Relaxed structures: I4/mcm Hf2Ge(211) on P6/mmm VB2(10-12)

2 cells of Hf2Ge(211) on 5 of VB2(10-12), with [01-1] along [14-5-3]; the film is strained by +1.5% and −0.7% in the plane and −0.2% along its normal. The learned potential PET-MAD placed the film on the substrate, for up to three pairs of terminations. DFT then relaxed up to 6 Å on each side of the interface, with the rest of the substrate held and the rest of the film rigid, and the same atoms of each slab alone.

The interface (80 B, 20 Ge, 40 Hf and 40 V atoms), relaxed in r2SCAN+rVV10:
180
Lattice="-5.9712 5.9825 0 -8.9568 -5.9825 0 0 0 35.84" pbc="T T F"
V -8.958 -5.952 6.738
V -11.943 0.031 6.738
V -8.958 0.031 6.738
V -5.972 0.031 6.738
V -2.987 0.031 6.738
B -11.943 -2.206 7.02
B -8.958 -2.206 7.02
B -5.972 -2.206 7.02
B -8.958 3.776 7.02
B -5.972 3.776 7.02
B -13.437 -1.474 7.198
B -10.451 -1.474 7.198
B -7.466 -1.474 7.198
B -4.48 -1.474 7.198
B -7.466 4.508 7.198
V -10.45 -3.63 7.934
V -7.465 -3.63 7.934
V -10.45 2.353 7.934
V -7.465 2.353 7.934
V -4.479 2.353 7.934
B -13.436 0.064 8.256
B -10.45 0.064 8.256
B -7.465 0.064 8.256
B -4.479 0.064 8.256
B -1.494 0.064 8.256
B -8.958 -5.158 8.704
B -11.944 0.824 8.704
B -8.958 0.824 8.704
B -5.972 0.824 8.704
B -2.987 0.824 8.704
V -11.942 -1.435 9.206
V -8.957 -1.435 9.206
V -5.971 -1.435 9.206
V -2.985 -1.435 9.206
V -5.971 4.547 9.206
B -8.957 -3.672 9.595
B -5.972 -3.672 9.595
B -8.957 2.311 9.595
B -5.972 2.311 9.595
B -2.986 2.311 9.595
B -10.45 -2.926 10.022
B -7.464 -2.926 10.022
B -4.479 -2.926 10.022
B -7.464 3.057 10.022
B -4.479 3.057 10.022
V -13.435 0.797 10.453
V -10.45 0.797 10.453
V -7.464 0.797 10.453
V -4.479 0.797 10.453
V -1.493 0.797 10.453
B -13.436 -1.443 10.89
B -10.45 -1.443 10.89
B -7.465 -1.443 10.89
B -4.479 -1.443 10.89
B -7.464 4.539 10.89
B -11.942 -0.711 11.322
B -8.957 -0.711 11.322
B -5.971 -0.711 11.322
B -2.986 -0.711 11.322
B -5.971 5.271 11.322
V -11.945 -2.959 11.778
V -8.961 -2.963 11.774
V -5.979 -2.968 11.764
V -8.958 3.021 11.762
V -5.961 3.02 11.774
B -8.954 -5.21 12.211
B -11.948 0.775 12.201
B -8.962 0.777 12.192
B -5.969 0.778 12.179
B -2.977 0.778 12.188
B -10.443 -4.466 12.639
B -10.459 1.516 12.632
B -7.466 1.522 12.612
B -4.472 1.522 12.623
B -7.47 -4.473 12.65
V -7.468 -0.722 13.035
V -4.483 -0.724 13.028
V -1.48 -0.715 13.05
V -13.432 -0.718 13.076
V -10.466 -0.715 13.053
B -10.454 -2.971 13.494
B -7.481 -2.979 13.489
B -4.485 -2.968 13.464
B -7.451 3.017 13.475
B -4.467 3.013 13.506
B -8.971 -2.216 13.918
B -5.997 -2.224 13.903
B -8.949 3.76 13.892
B -5.952 3.771 13.935
B -11.943 -2.203 13.951
V -5.983 1.502 14.327
V -8.952 -4.469 14.438
V -11.954 1.53 14.391
V -8.952 1.535 14.361
V -2.964 1.493 14.36
B -6.005 -0.755 14.825
B -2.97 -0.754 14.822
B -8.97 -0.715 14.791
B -11.931 -0.717 14.914
B -5.949 5.245 14.9
B -4.499 -0.076 15.24
B -10.424 0.045 15.304
B -7.498 0.007 15.265
B -1.484 -0.019 15.327
B -13.415 0.002 15.401
V -7.511 -2.244 15.547
V -4.487 -2.243 15.469
V -7.441 3.717 15.528
V -10.448 -2.235 15.559
V -4.462 3.703 15.613
B -4.488 1.44 15.964
B -7.472 1.518 16.11
B -10.41 1.599 16.122
B -10.459 -4.467 16.225
B -7.457 -4.432 16.266
B -5.957 2.215 16.361
B -3.021 2.242 16.396
B -5.97 -3.653 16.526
B -8.91 2.381 16.485
B -8.979 -3.649 16.613
Hf -2.997 -0.198 17.268
Hf -8.949 -5.972 17.372
Hf -6.273 -0.239 17.359
Hf -11.691 0.032 17.438
Ge -8.972 -1.376 17.533
Ge -4.582 1.795 18.013
Hf -4.466 -2.924 18.103
Hf -7.121 2.95 18.201
Hf -10.836 -3.162 18.327
Hf -7.398 -3.319 18.537
Ge -8.888 0.881 18.773
Ge -4.442 4.159 18.816
Ge -13.376 0.403 20.025
Ge -8.897 3.522 20.172
Hf -9.017 -1.311 20.376
Hf -4.54 1.834 20.531
Hf -5.505 -1.343 20.579
Hf -9.904 -4.392 20.735
Hf -10.867 1.494 20.756
Hf -6.372 4.505 20.834
Hf -11.808 -1.675 21.131
Hf -7.34 1.35 21.122
Ge -7.376 -3.283 21.376
Ge -2.942 -0.272 21.382
Ge -7.401 -0.991 22.668
Ge -2.922 2 22.668
Hf -13.482 0.368 22.918
Hf -9.004 3.36 22.918
Hf -9.914 0.197 23.222
Hf -5.436 3.188 23.222
Hf -9.362 -2.893 23.392
Hf -4.884 0.098 23.392
Hf -5.799 -3.061 23.698
Hf -1.32 -0.07 23.698
Ge -11.877 -1.702 23.947
Ge -7.399 1.289 23.947
Ge -11.879 0.578 25.211
Ge -7.4 3.569 25.211
Hf -7.501 -1.042 25.519
Hf -3.023 1.95 25.519
Hf -8.436 -4.221 25.812
Hf -3.958 -1.229 25.812
Hf -9.364 1.67 25.936
Hf -4.885 4.661 25.936
Hf -10.255 -1.506 26.263
Hf -5.777 1.485 26.263
Ge -5.917 -3.125 26.482
Ge -1.438 -0.134 26.482
Ge -10.399 -3.801 27.971
Ge -5.921 -0.809 27.971
Hf -11.97 0.475 28.001
Hf -7.492 3.466 28.001
Hf -8.413 0.374 28.316
Hf -3.935 3.365 28.316
Hf -7.881 -2.798 28.417
Hf -3.402 0.193 28.417
Hf -14.757 -0.006 28.679
Hf -10.279 2.985 28.679
Ge -10.314 -1.439 29.175
Ge -5.836 1.553 29.175

The strained slab of I4/mcm Hf2Ge(211) alone (20 Ge and 40 Hf atoms), relaxed in r2SCAN+rVV10:
60
Lattice="-5.9712 5.9825 0 -8.9568 -5.9825 0 0 0 25.6" pbc="T T F"
Ge -8.979 -1.289 6.921
Ge -4.501 1.702 6.921
Hf -9.006 -5.617 7.427
Hf -4.527 -2.625 7.427
Hf -11.418 0.115 7.663
Hf -6.939 3.106 7.663
Hf -10.873 -3.036 7.789
Hf -6.394 -0.044 7.789
Hf -7.334 -3.158 8.105
Hf -2.855 -0.167 8.104
Ge -8.885 1.133 8.128
Ge -4.407 4.124 8.128
Ge -13.358 0.457 9.621
Ge -8.88 3.448 9.621
Hf -9.007 -1.152 9.83
Hf -4.529 1.84 9.83
Hf -9.915 -4.345 10.172
Hf -5.437 -1.354 10.172
Hf -10.84 1.572 10.285
Hf -6.362 4.563 10.285
Hf -11.768 -1.615 10.582
Hf -7.29 1.376 10.582
Ge -7.4 -3.243 10.891
Ge -2.922 -0.252 10.891
Ge -7.395 -0.953 12.157
Ge -2.917 2.039 12.157
Hf -13.477 0.407 12.407
Hf -8.999 3.398 12.407
Hf -9.909 0.235 12.711
Hf -5.431 3.226 12.711
Hf -9.357 -2.855 12.881
Hf -4.878 0.136 12.881
Hf -5.793 -3.023 13.187
Hf -1.315 -0.031 13.187
Ge -11.872 -1.664 13.436
Ge -7.393 1.328 13.436
Ge -11.873 0.616 14.7
Ge -7.395 3.607 14.7
Hf -7.496 -1.004 15.009
Hf -3.018 1.988 15.009
Hf -8.431 -4.182 15.302
Hf -3.953 -1.191 15.302
Hf -9.358 1.708 15.425
Hf -4.88 4.699 15.425
Hf -10.25 -1.468 15.752
Hf -5.771 1.523 15.752
Ge -5.911 -3.087 15.971
Ge -1.433 -0.095 15.971
Ge -10.394 -3.763 17.461
Ge -5.916 -0.771 17.461
Hf -11.965 0.513 17.49
Hf -7.487 3.504 17.49
Hf -8.408 0.412 17.805
Hf -3.93 3.403 17.805
Hf -7.875 -2.76 17.906
Hf -3.397 0.232 17.906
Hf -14.752 0.032 18.169
Hf -10.274 3.023 18.169
Ge -10.309 -1.4 18.664
Ge -5.83 1.591 18.664

The interface (80 B, 20 Ge, 40 Hf and 40 V atoms), relaxed in r2SCAN+rVV10:
180
Lattice="-5.9712 5.9825 0 -8.9568 -5.9825 0 0 0 35.84" pbc="T T F"
B -11.942 -2.284 6.64
B -8.956 -2.284 6.64
B -5.971 -2.284 6.64
B -8.956 3.698 6.64
B -5.971 3.698 6.64
B -13.435 -1.464 6.86
B -10.449 -1.464 6.86
B -7.463 -1.464 6.86
B -4.478 -1.464 6.86
B -7.463 4.518 6.86
V -10.45 -3.579 7.444
V -7.465 -3.579 7.444
V -10.45 2.404 7.444
V -7.465 2.404 7.444
V -4.479 2.404 7.444
B -13.435 0.082 7.607
B -10.45 0.082 7.607
B -7.464 0.082 7.607
B -4.479 0.082 7.607
B -1.493 0.082 7.607
B -8.957 -5.175 8.075
B -11.943 0.807 8.075
B -8.957 0.807 8.075
B -5.972 0.807 8.075
B -2.986 0.807 8.075
V -11.942 -1.428 8.678
V -8.956 -1.428 8.678
V -5.971 -1.428 8.678
V -2.985 -1.428 8.678
V -5.971 4.554 8.678
B -8.957 -3.709 9.077
B -5.971 -3.709 9.077
B -8.957 2.274 9.077
B -5.971 2.274 9.077
B -2.986 2.274 9.077
B -10.45 -2.943 9.511
B -7.464 -2.943 9.511
B -4.478 -2.943 9.511
B -7.464 3.039 9.511
B -4.478 3.039 9.511
V -13.435 0.786 9.933
V -10.45 0.786 9.933
V -7.464 0.786 9.933
V -4.478 0.786 9.933
V -1.493 0.786 9.933
B -13.435 -1.443 10.366
B -10.45 -1.443 10.366
B -7.464 -1.443 10.366
B -4.479 -1.443 10.366
B -7.464 4.54 10.366
B -11.942 -0.7 10.793
B -8.957 -0.7 10.793
B -5.971 -0.7 10.793
B -2.986 -0.7 10.793
B -5.971 5.282 10.793
V -11.942 -2.957 11.224
V -8.957 -2.957 11.224
V -5.971 -2.957 11.224
V -8.957 3.025 11.224
V -5.971 3.025 11.224
B -8.96 -5.202 11.663
B -11.943 0.783 11.658
B -8.954 0.784 11.656
B -5.966 0.782 11.672
B -2.987 0.778 11.681
B -10.454 -4.464 12.103
B -7.469 -4.46 12.086
B -10.45 1.525 12.082
B -7.46 1.523 12.094
B -4.478 1.517 12.113
V -13.433 -0.734 12.511
V -10.451 -0.738 12.505
V -7.462 -0.727 12.511
V -4.471 -0.728 12.536
V -1.496 -0.732 12.528
B -10.456 -2.98 12.979
B -7.466 -2.969 12.959
B -4.474 -2.968 12.969
B -7.461 3.007 12.979
B -4.477 3.004 12.987
B -11.944 -2.256 13.425
B -8.965 -2.24 13.404
B -5.969 -2.233 13.399
B -8.954 3.743 13.424
B -5.967 3.733 13.425
V -8.966 -4.447 13.808
V -11.938 1.524 13.771
V -8.962 1.519 13.769
V -5.962 1.522 13.838
V -2.993 1.508 13.854
B -11.944 -0.763 14.236
B -8.962 -0.744 14.228
B -5.969 5.226 14.245
B -2.987 -0.755 14.291
B -5.965 -0.748 14.256
B -13.426 0.01 14.636
B -10.461 0.009 14.63
B -7.475 0.01 14.66
B -4.474 0.005 14.741
B -1.499 0.011 14.701
V -10.44 -2.254 15.149
V -4.482 -2.267 15.134
V -7.451 -2.242 15.062
V -7.467 3.719 15.133
V -4.471 3.692 15.142
B -7.442 -4.398 15.581
B -10.485 1.518 15.594
B -7.458 1.517 15.643
B -10.444 -4.457 15.655
B -4.469 1.53 15.667
B -8.926 -3.667 16.049
B -5.97 -3.678 16.047
B -8.979 2.171 15.989
V -8.903 -5.897 16.153
V -6.04 0.049 16.236
V -11.952 0.067 16.165
V -8.996 0.081 16.18
B -6.012 2.283 16.232
B -2.944 2.28 16.247
V -2.96 -0.018 16.351
Ge -8.921 3.592 17.508
Hf -8.781 -1.634 17.873
Hf -10.05 -4.373 18.139
Ge -13.396 0.24 18.064
Hf -4.497 1.715 18.057
Hf -5.457 -1.51 18.197
Hf -10.726 1.475 18.198
Hf -6.368 4.322 18.197
Hf -7.388 1.265 18.438
Hf -11.736 -1.792 18.503
Ge -7.282 -3.472 19.045
Ge -2.907 -0.335 18.97
Ge -7.352 -1.036 20.204
Ge -2.886 1.958 20.263
Hf -8.947 3.263 20.386
Hf -13.464 0.314 20.64
Hf -9.864 0.132 20.74
Hf -5.426 3.132 20.747
Hf -9.315 -2.947 20.933
Hf -4.857 0.046 20.95
Hf -5.729 -3.116 21.283
Hf -1.298 -0.138 21.257
Ge -7.366 1.228 21.444
Ge -11.833 -1.761 21.451
Ge -11.828 0.518 22.774
Ge -7.349 3.51 22.774
Hf -7.46 -1.114 23.023
Hf -2.981 1.878 23.023
Hf -8.37 -4.276 23.328
Hf -3.892 -1.285 23.328
Hf -9.311 1.607 23.498
Hf -4.832 4.598 23.498
Hf -10.226 -1.552 23.804
Hf -5.747 1.44 23.804
Ge -5.854 -3.184 24.053
Ge -1.376 -0.193 24.053
Ge -10.335 -3.895 25.317
Ge -5.856 -0.904 25.317
Hf -11.928 0.467 25.625
Hf -7.45 3.459 25.625
Hf -8.385 0.28 25.918
Hf -3.907 3.271 25.918
Hf -7.819 -2.803 26.042
Hf -3.341 0.188 26.042
Hf -14.682 0.003 26.369
Hf -10.203 2.994 26.369
Ge -10.343 -1.616 26.587
Ge -5.865 1.376 26.587
Hf -10.426 -3.998 28.107
Hf -5.948 -1.007 28.107
Ge -10.348 0.7 28.077
Ge -5.87 3.691 28.077
Hf -6.869 -4.1 28.422
Hf -2.391 -1.108 28.422
Hf -12.308 -1.289 28.523
Hf -7.829 1.703 28.523
Hf -8.735 -1.488 28.785
Hf -4.256 1.503 28.785
Ge -14.741 0.071 29.281
Ge -10.263 3.062 29.281
